Relaxed crystal structures

Y16NiRu15O48 (P-1), relaxed in r2SCAN:
{"group": "P-1", "cell": {"a": 10.365, "b": 10.837, "c": 10.854, "alpha": 88.25, "beta": 61.62, "gamma": 61.59}, "sites": [["Y", "2i", 0.1915, 0.6713, 0.9169], ["Y", "2i", 0.1981, 0.1627, 0.4136], ["Y", "2i", 0.2207, 0.9165, 0.1635], ["Y", "2i", 0.2263, 0.4152, 0.6674], ["Y", "2i", 0.2713, 0.084, 0.8378], ["Y", "2i", 0.2756, 0.5849, 0.3348], ["Y", "2i", 0.3061, 0.8338, 0.5884], ["Y", "2i", 0.3068, 0.3351, 0.0829], ["Ni", "1a", 0, 0, 0], ["Ru", "1b", 0, 0, 0.5], ["Ru", "1c", 0, 0.5, 0], ["Ru", "1d", 0.5, 0, 0], ["Ru", "1e", 0.5, 0.5, 0], ["Ru", "1f", 0.5, 0, 0.5], ["Ru", "1g", 0, 0.5, 0.5], ["Ru", "1h", 0.5, 0.5, 0.5], ["Ru", "2i", 0.0009, 0.2499, 0.2504], ["Ru", "2i", 0.0012, 0.2506, 0.7483], ["Ru", "2i", 0.4977, 0.2512, 0.2506], ["Ru", "2i", 0.4992, 0.7502, 0.2504], ["O", "2i", 0.0379, 0.4011, 0.1512], ["O", "2i", 0.0391, 0.8994, 0.6493], ["O", "2i", 0.0615, 0.6255, 0.5682], ["O", "2i", 0.0647, 0.1277, 0.0692], ["O", "2i", 0.0652, 0.8143, 0.3752], ["O", "2i", 0.0695, 0.3148, 0.8705], ["O", "2i", 0.0834, 0.851, 0.102], ["O", "2i", 0.0972, 0.3456, 0.5945], ["O", "2i", 0.2427, 0.3766, 0.3149], ["O", "2i", 0.2441, 0.5657, 0.1245], ["O", "2i", 0.2447, 0.0654, 0.623], ["O", "2i", 0.2464, 0.8758, 0.8176], ["O", "2i", 0.255, 0.9347, 0.3736], ["O", "2i", 0.2555, 0.4367, 0.8766], ["O", "2i", 0.2567, 0.6275, 0.6845], ["O", "2i", 0.2584, 0.1251, 0.1836], ["O", "2i", 0.4056, 0.6541, 0.4047], ["O", "2i", 0.4065, 0.1527, 0.9028], ["O", "2i", 0.4296, 0.3783, 0.4358], ["O", "2i", 0.4318, 0.686, 0.1268], ["O", "2i", 0.4344, 0.8745, 0.9356], ["O", "2i", 0.4373, 0.185, 0.6226], ["O", "2i", 0.4631, 0.5967, 0.8461], ["O", "2i", 0.4656, 0.0953, 0.3445]]}

Y16ZrRu15O48 (P-1), relaxed in r2SCAN:
{"group": "P-1", "cell": {"a": 10.397, "b": 10.853, "c": 10.892, "alpha": 65.25, "beta": 61.8, "gamma": 61.67}, "sites": [["Y", "2i", 0.1392, 0.6657, 0.583], ["Y", "2i", 0.1412, 0.5848, 0.1635], ["Y", "2i", 0.144, 0.1685, 0.0872], ["Y", "2i", 0.148, 0.0812, 0.6544], ["Y", "2i", 0.3574, 0.4163, 0.8355], ["Y", "2i", 0.3583, 0.3358, 0.4165], ["Y", "2i", 0.3592, 0.9142, 0.334], ["Y", "2i", 0.3756, 0.8282, 0.9076], ["Zr", "1a", 0, 0, 0], ["Ru", "1b", 0, 0, 0.5], ["Ru", "1c", 0, 0.5, 0], ["Ru", "1d", 0.5, 0, 0], ["Ru", "1e", 0.5, 0.5, 0], ["Ru", "1f", 0.5, 0, 0.5], ["Ru", "1g", 0, 0.5, 0.5], ["Ru", "1h", 0.5, 0.5, 0.5], ["Ru", "2i", 0.2479, 0.2517, 0.2505], ["Ru", "2i", 0.2514, 0.7475, 0.7465], ["Ru", "2i", 0.2531, 0.2492, 0.7486], ["Ru", "2i", 0.254, 0.7479, 0.2492], ["O", "2i", 0.0589, 0.4061, 0.3449], ["O", "2i", 0.0594, 0.9006, 0.8449], ["O", "2i", 0.0607, 0.3427, 0.9052], ["O", "2i", 0.0617, 0.8474, 0.3997], ["O", "2i", 0.1163, 0.1269, 0.3173], ["O", "2i", 0.1182, 0.3116, 0.6273], ["O", "2i", 0.1187, 0.6249, 0.8128], ["O", "2i", 0.1322, 0.8167, 0.1131], ["O", "2i", 0.1898, 0.378, 0.0655], ["O", "2i", 0.1909, 0.5648, 0.3754], ["O", "2i", 0.1925, 0.0622, 0.8696], ["O", "2i", 0.1917, 0.878, 0.5628], ["O", "2i", 0.3097, 0.4361, 0.6226], ["O", "2i", 0.3099, 0.6215, 0.9333], ["O", "2i", 0.3101, 0.9352, 0.1242], ["O", "2i", 0.3117, 0.1257, 0.4319], ["O", "2i", 0.3804, 0.6846, 0.3765], ["O", "2i", 0.3807, 0.1857, 0.8754], ["O", "2i", 0.3827, 0.3736, 0.1851], ["O", "2i", 0.3831, 0.8705, 0.683], ["O", "2i", 0.4359, 0.0959, 0.1551], ["O", "2i", 0.4418, 0.1546, 0.5955], ["O", "2i", 0.4419, 0.5939, 0.6549], ["O", "2i", 0.4423, 0.6534, 0.0959]]}

Y16InRu15O48 (P-1), relaxed in r2SCAN:
{"group": "P-1", "cell": {"a": 10.389, "b": 10.861, "c": 10.87, "alpha": 65.63, "beta": 61.74, "gamma": 61.65}, "sites": [["Y", "2i", 0.1404, 0.6653, 0.5834], ["Y", "2i", 0.141, 0.5849, 0.1634], ["Y", "2i", 0.1429, 0.1659, 0.0861], ["Y", "2i", 0.1453, 0.0819, 0.6608], ["Y", "2i", 0.3574, 0.4158, 0.8347], ["Y", "2i", 0.3584, 0.3357, 0.4161], ["Y", "2i", 0.3594, 0.9149, 0.334], ["Y", "2i", 0.3697, 0.8305, 0.9096], ["In", "1a", 0, 0, 0], ["Ru", "1b", 0, 0, 0.5], ["Ru", "1c", 0, 0.5, 0], ["Ru", "1d", 0.5, 0, 0], ["Ru", "1e", 0.5, 0.5, 0], ["Ru", "1f", 0.5, 0, 0.5], ["Ru", "1g", 0, 0.5, 0.5], ["Ru", "1h", 0.5, 0.5, 0.5], ["Ru", "2i", 0.2482, 0.251, 0.2507], ["Ru", "2i", 0.2525, 0.7473, 0.7459], ["Ru", "2i", 0.2531, 0.2498, 0.7486], ["Ru", "2i", 0.2538, 0.748, 0.2503], ["O", "2i", 0.06, 0.4052, 0.3454], ["O", "2i", 0.0603, 0.9007, 0.8393], ["O", "2i", 0.0615, 0.3435, 0.9049], ["O", "2i", 0.0617, 0.8461, 0.4016], ["O", "2i", 0.1173, 0.1276, 0.3162], ["O", "2i", 0.1187, 0.3128, 0.6277], ["O", "2i", 0.1195, 0.6248, 0.8128], ["O", "2i", 0.1313, 0.8104, 0.1206], ["O", "2i", 0.1891, 0.3779, 0.0653], ["O", "2i", 0.1902, 0.5644, 0.3768], ["O", "2i", 0.1913, 0.8774, 0.5624], ["O", "2i", 0.2001, 0.061, 0.8678], ["O", "2i", 0.3097, 0.4366, 0.6209], ["O", "2i", 0.3111, 0.1231, 0.4341], ["O", "2i", 0.3113, 0.6208, 0.9332], ["O", "2i", 0.311, 0.9351, 0.1238], ["O", "2i", 0.3823, 0.1856, 0.8734], ["O", "2i", 0.3816, 0.373, 0.1853], ["O", "2i", 0.3823, 0.6855, 0.3744], ["O", "2i", 0.3851, 0.8685, 0.6825], ["O", "2i", 0.4364, 0.0965, 0.1548], ["O", "2i", 0.4407, 0.1548, 0.5952], ["O", "2i", 0.4417, 0.6539, 0.0956], ["O", "2i", 0.4427, 0.5924, 0.6553]]}

Y16Ru15SbO48 (P-1), relaxed in r2SCAN:
{"group": "P-1", "cell": {"a": 10.376, "b": 10.841, "c": 10.87, "alpha": 65.38, "beta": 61.9, "gamma": 61.76}, "sites": [["Y", "2i", 0.1222, 0.6746, 0.5928], ["Y", "2i", 0.1405, 0.5868, 0.1655], ["Y", "2i", 0.1424, 0.0829, 0.6655], ["Y", "2i", 0.1416, 0.1632, 0.082], ["Y", "2i", 0.3512, 0.4185, 0.8477], ["Y", "2i", 0.3537, 0.3299, 0.4127], ["Y", "2i", 0.3581, 0.9169, 0.3356], ["Y", "2i", 0.3586, 0.8346, 0.9173], ["Ru", "1a", 0, 0, 0], ["Ru", "1b", 0, 0, 0.5], ["Ru", "1c", 0, 0.5, 0], ["Ru", "1d", 0.5, 0, 0], ["Ru", "1e", 0.5, 0.5, 0], ["Ru", "1f", 0.5, 0, 0.5], ["Ru", "1g", 0, 0.5, 0.5], ["Ru", "2i", 0.2484, 0.7496, 0.252], ["Ru", "2i", 0.2497, 0.7512, 0.7503], ["Ru", "2i", 0.2509, 0.2509, 0.7496], ["Ru", "2i", 0.2521, 0.2484, 0.2492], ["Sb", "1h", 0.5, 0.5, 0.5], ["O", "2i", 0.0579, 0.8468, 0.4039], ["O", "2i", 0.0602, 0.3462, 0.9027], ["O", "2i", 0.062, 0.9025, 0.8463], ["O", "2i", 0.064, 0.4049, 0.3438], ["O", "2i", 0.1164, 0.6276, 0.8171], ["O", "2i", 0.1171, 0.1263, 0.3139], ["O", "2i", 0.1182, 0.8165, 0.1254], ["O", "2i", 0.1214, 0.3142, 0.6231], ["O", "2i", 0.1884, 0.3733, 0.0682], ["O", "2i", 0.1904, 0.5647, 0.3762], ["O", "2i", 0.1897, 0.8805, 0.5659], ["O", "2i", 0.1919, 0.0658, 0.8755], ["O", "2i", 0.3082, 0.6216, 0.9356], ["O", "2i", 0.3095, 0.121, 0.4346], ["O", "2i", 0.3092, 0.934, 0.125], ["O", "2i", 0.312, 0.4436, 0.6242], ["O", "2i", 0.3724, 0.6798, 0.3954], ["O", "2i", 0.383, 0.3743, 0.1822], ["O", "2i", 0.3839, 0.8731, 0.6859], ["O", "2i", 0.3845, 0.1883, 0.8717], ["O", "2i", 0.439, 0.6519, 0.0996], ["O", "2i", 0.4411, 0.1575, 0.5933], ["O", "2i", 0.4421, 0.0943, 0.1549], ["O", "2i", 0.4471, 0.5931, 0.6495]]}

YRuO3 (Pnma), relaxed in HSE06:
{"group": "Pnma", "cell": {"a": 5.851, "b": 7.497, "c": 5.178}, "sites": [["Y", "4c", 0.0784, 0.25, 0.4687], ["Ru", "4a", 0, 0, 0], ["O", "4c", 0.4416, 0.25, 0.6279], ["O", "8d", 0.1878, 0.5588, 0.6808]]}

Y16MgRu15O48 (P-1), relaxed in r2SCAN:
{"group": "P-1", "cell": {"a": 10.383, "b": 10.848, "c": 10.857, "alpha": 88.3, "beta": 61.53, "gamma": 61.61}, "sites": [["Y", "2i", 0.1924, 0.9179, 0.6687], ["Y", "2i", 0.1979, 0.4134, 0.1623], ["Y", "2i", 0.2202, 0.1638, 0.9156], ["Y", "2i", 0.2265, 0.6672, 0.4152], ["Y", "2i", 0.2726, 0.8372, 0.086], ["Y", "2i", 0.276, 0.3352, 0.5847], ["Y", "2i", 0.3052, 0.5901, 0.8342], ["Y", "2i", 0.3073, 0.0826, 0.3352], ["Mg", "1a", 0, 0, 0], ["Ru", "1b", 0, 0, 0.5], ["Ru", "1c", 0, 0.5, 0], ["Ru", "1d", 0.5, 0, 0], ["Ru", "1e", 0.5, 0.5, 0], ["Ru", "1f", 0.5, 0, 0.5], ["Ru", "1g", 0, 0.5, 0.5], ["Ru", "1h", 0.5, 0.5, 0.5], ["Ru", "2i", 0.0007, 0.7475, 0.2516], ["Ru", "2i", 0.0019, 0.2494, 0.25], ["Ru", "2i", 0.4973, 0.2509, 0.2508], ["Ru", "2i", 0.4983, 0.2511, 0.7505], ["O", "2i", 0.0385, 0.1508, 0.4008], ["O", "2i", 0.0389, 0.6496, 0.8991], ["O", "2i", 0.0609, 0.5683, 0.626], ["O", "2i", 0.0629, 0.0691, 0.1283], ["O", "2i", 0.0656, 0.3753, 0.8139], ["O", "2i", 0.0698, 0.8692, 0.3154], ["O", "2i", 0.081, 0.1035, 0.8509], ["O", "2i", 0.0985, 0.5935, 0.3453], ["O", "2i", 0.2428, 0.3144, 0.3771], ["O", "2i", 0.2445, 0.1239, 0.5655], ["O", "2i", 0.2448, 0.6228, 0.0656], ["O", "2i", 0.2477, 0.819, 0.8778], ["O", "2i", 0.2545, 0.3735, 0.9347], ["O", "2i", 0.2559, 0.6857, 0.628], ["O", "2i", 0.2557, 0.8763, 0.4359], ["O", "2i", 0.2583, 0.1832, 0.1248], ["O", "2i", 0.405, 0.4054, 0.6546], ["O", "2i", 0.4078, 0.9024, 0.1527], ["O", "2i", 0.4297, 0.4359, 0.3785], ["O", "2i", 0.4315, 0.1273, 0.6858], ["O", "2i", 0.435, 0.936, 0.8743], ["O", "2i", 0.4379, 0.6221, 0.1851], ["O", "2i", 0.4631, 0.8462, 0.5975], ["O", "2i", 0.4651, 0.3446, 0.0951]]}

Y16CuRu15O48 (P-1), relaxed in r2SCAN:
{"group": "P-1", "cell": {"a": 10.375, "b": 10.847, "c": 10.859, "alpha": 65.16, "beta": 61.55, "gamma": 61.45}, "sites": [["Y", "2i", 0.1059, 0.586, 0.6674], ["Y", "2i", 0.1058, 0.6718, 0.0844], ["Y", "2i", 0.1081, 0.1657, 0.5862], ["Y", "2i", 0.1106, 0.0838, 0.1612], ["Y", "2i", 0.3837, 0.9173, 0.8366], ["Y", "2i", 0.3885, 0.8369, 0.4148], ["Y", "2i", 0.3899, 0.3354, 0.9175], ["Y", "2i", 0.3903, 0.4141, 0.3339], ["Cu", "1a", 0, 0, 0], ["Ru", "1b", 0, 0, 0.5], ["Ru", "1c", 0, 0.5, 0], ["Ru", "1d", 0.5, 0, 0], ["Ru", "1e", 0.5, 0.5, 0], ["Ru", "1f", 0.5, 0, 0.5], ["Ru", "1g", 0, 0.5, 0.5], ["Ru", "1h", 0.5, 0.5, 0.5], ["Ru", "2i", 0.2495, 0.7504, 0.7493], ["Ru", "2i", 0.2506, 0.2498, 0.25], ["Ru", "2i", 0.2513, 0.7485, 0.2511], ["Ru", "2i", 0.2534, 0.2516, 0.7486], ["O", "2i", 0.0595, 0.6856, 0.8711], ["O", "2i", 0.0603, 0.3738, 0.6839], ["O", "2i", 0.0605, 0.1845, 0.3761], ["O", "2i", 0.0648, 0.8714, 0.1863], ["O", "2i", 0.1318, 0.9347, 0.6234], ["O", "2i", 0.1327, 0.437, 0.1228], ["O", "2i", 0.1329, 0.6232, 0.4355], ["O", "2i", 0.1394, 0.133, 0.9278], ["O", "2i", 0.1841, 0.8509, 0.8995], ["O", "2i", 0.1899, 0.3461, 0.4043], ["O", "2i", 0.1903, 0.9048, 0.3448], ["O", "2i", 0.1909, 0.4037, 0.847], ["O", "2i", 0.3085, 0.5959, 0.1543], ["O", "2i", 0.3087, 0.6538, 0.5961], ["O", "2i", 0.3097, 0.1531, 0.0968], ["O", "2i", 0.3119, 0.1008, 0.6499], ["O", "2i", 0.3691, 0.566, 0.875], ["O", "2i", 0.3691, 0.8743, 0.0653], ["O", "2i", 0.3702, 0.0651, 0.3746], ["O", "2i", 0.3714, 0.3751, 0.5661], ["O", "2i", 0.4391, 0.8155, 0.6261], ["O", "2i", 0.4414, 0.6232, 0.3154], ["O", "2i", 0.4419, 0.3136, 0.127], ["O", "2i", 0.4438, 0.1261, 0.8155]]}

Y16ZnRu15O48 (P-1), relaxed in r2SCAN:
{"group": "P-1", "cell": {"a": 10.375, "b": 10.851, "c": 10.856, "alpha": 88.08, "beta": 61.62, "gamma": 61.52}, "sites": [["Y", "2i", 0.1922, 0.6698, 0.9169], ["Y", "2i", 0.1971, 0.1624, 0.4147], ["Y", "2i", 0.2208, 0.9166, 0.1638], ["Y", "2i", 0.2265, 0.4151, 0.6678], ["Y", "2i", 0.2715, 0.0859, 0.8374], ["Y", "2i", 0.2753, 0.5854, 0.3347], ["Y", "2i", 0.3063, 0.8345, 0.5873], ["Y", "2i", 0.3072, 0.335, 0.0827], ["Zn", "1a", 0, 0, 0], ["Ru", "1b", 0, 0, 0.5], ["Ru", "1c", 0, 0.5, 0], ["Ru", "1d", 0.5, 0, 0], ["Ru", "1e", 0.5, 0.5, 0], ["Ru", "1f", 0.5, 0, 0.5], ["Ru", "1g", 0, 0.5, 0.5], ["Ru", "1h", 0.5, 0.5, 0.5], ["Ru", "2i", 0.0002, 0.2522, 0.7481], ["Ru", "2i", 0.0017, 0.2507, 0.2507], ["Ru", "2i", 0.4958, 0.2513, 0.2521], ["Ru", "2i", 0.4987, 0.7501, 0.2501], ["O", "2i", 0.0382, 0.4017, 0.1517], ["O", "2i", 0.0387, 0.8993, 0.6499], ["O", "2i", 0.0609, 0.6259, 0.5676], ["O", "2i", 0.0648, 0.1305, 0.07], ["O", "2i", 0.0653, 0.8143, 0.3752], ["O", "2i", 0.0688, 0.3155, 0.8704], ["O", "2i", 0.0843, 0.8497, 0.1019], ["O", "2i", 0.0986, 0.3453, 0.5936], ["O", "2i", 0.2425, 0.3772, 0.3145], ["O", "2i", 0.2452, 0.0656, 0.622], ["O", "2i", 0.2453, 0.5651, 0.1232], ["O", "2i", 0.2502, 0.8749, 0.8155], ["O", "2i", 0.2555, 0.4365, 0.8775], ["O", "2i", 0.2548, 0.9346, 0.3745], ["O", "2i", 0.2559, 0.6272, 0.6849], ["O", "2i", 0.2587, 0.1252, 0.1841], ["O", "2i", 0.4049, 0.6547, 0.4049], ["O", "2i", 0.4064, 0.1533, 0.9031], ["O", "2i", 0.4294, 0.3783, 0.4366], ["O", "2i", 0.4309, 0.6861, 0.1272], ["O", "2i", 0.4353, 0.1859, 0.6249], ["O", "2i", 0.4346, 0.8748, 0.9355], ["O", "2i", 0.4638, 0.5972, 0.8453], ["O", "2i", 0.466, 0.0945, 0.3452]]}

Y16SnRu15O48 (P-1), relaxed in r2SCAN:
{"group": "P-1", "cell": {"a": 10.386, "b": 10.853, "c": 10.883, "alpha": 65.26, "beta": 61.75, "gamma": 61.68}, "sites": [["Y", "2i", 0.1397, 0.6658, 0.5832], ["Y", "2i", 0.1416, 0.5844, 0.1636], ["Y", "2i", 0.1446, 0.168, 0.087], ["Y", "2i", 0.1472, 0.0818, 0.6561], ["Y", "2i", 0.3585, 0.3358, 0.4167], ["Y", "2i", 0.3579, 0.4161, 0.8355], ["Y", "2i", 0.3593, 0.9143, 0.3346], ["Y", "2i", 0.3746, 0.8278, 0.9078], ["Sn", "1a", 0, 0, 0], ["Ru", "1b", 0, 0, 0.5], ["Ru", "1c", 0, 0.5, 0], ["Ru", "1d", 0.5, 0, 0], ["Ru", "1e", 0.5, 0.5, 0], ["Ru", "1f", 0.5, 0, 0.5], ["Ru", "1g", 0, 0.5, 0.5], ["Ru", "1h", 0.5, 0.5, 0.5], ["Ru", "2i", 0.2481, 0.2514, 0.2507], ["Ru", "2i", 0.251, 0.2499, 0.7495], ["Ru", "2i", 0.251, 0.7479, 0.7481], ["Ru", "2i", 0.2528, 0.7493, 0.2491], ["O", "2i", 0.057, 0.9034, 0.8459], ["O", "2i", 0.0586, 0.4058, 0.3452], ["O", "2i", 0.0598, 0.3429, 0.9059], ["O", "2i", 0.0613, 0.8474, 0.4003], ["O", "2i", 0.1163, 0.127, 0.3174], ["O", "2i", 0.1178, 0.3123, 0.6272], ["O", "2i", 0.1185, 0.6254, 0.8133], ["O", "2i", 0.13, 0.8159, 0.1119], ["O", "2i", 0.1899, 0.3776, 0.0657], ["O", "2i", 0.1908, 0.5653, 0.3752], ["O", "2i", 0.1915, 0.8776, 0.5638], ["O", "2i", 0.1934, 0.0587, 0.8713], ["O", "2i", 0.3095, 0.4354, 0.623], ["O", "2i", 0.3104, 0.62, 0.9333], ["O", "2i", 0.31, 0.9354, 0.1249], ["O", "2i", 0.3112, 0.1252, 0.4325], ["O", "2i", 0.38, 0.1856, 0.8758], ["O", "2i", 0.3803, 0.6846, 0.3758], ["O", "2i", 0.3825, 0.3737, 0.1853], ["O", "2i", 0.3843, 0.8698, 0.6826], ["O", "2i", 0.4365, 0.0958, 0.1552], ["O", "2i", 0.4404, 0.1543, 0.5965], ["O", "2i", 0.4406, 0.595, 0.6546], ["O", "2i", 0.4414, 0.6538, 0.0961]]}
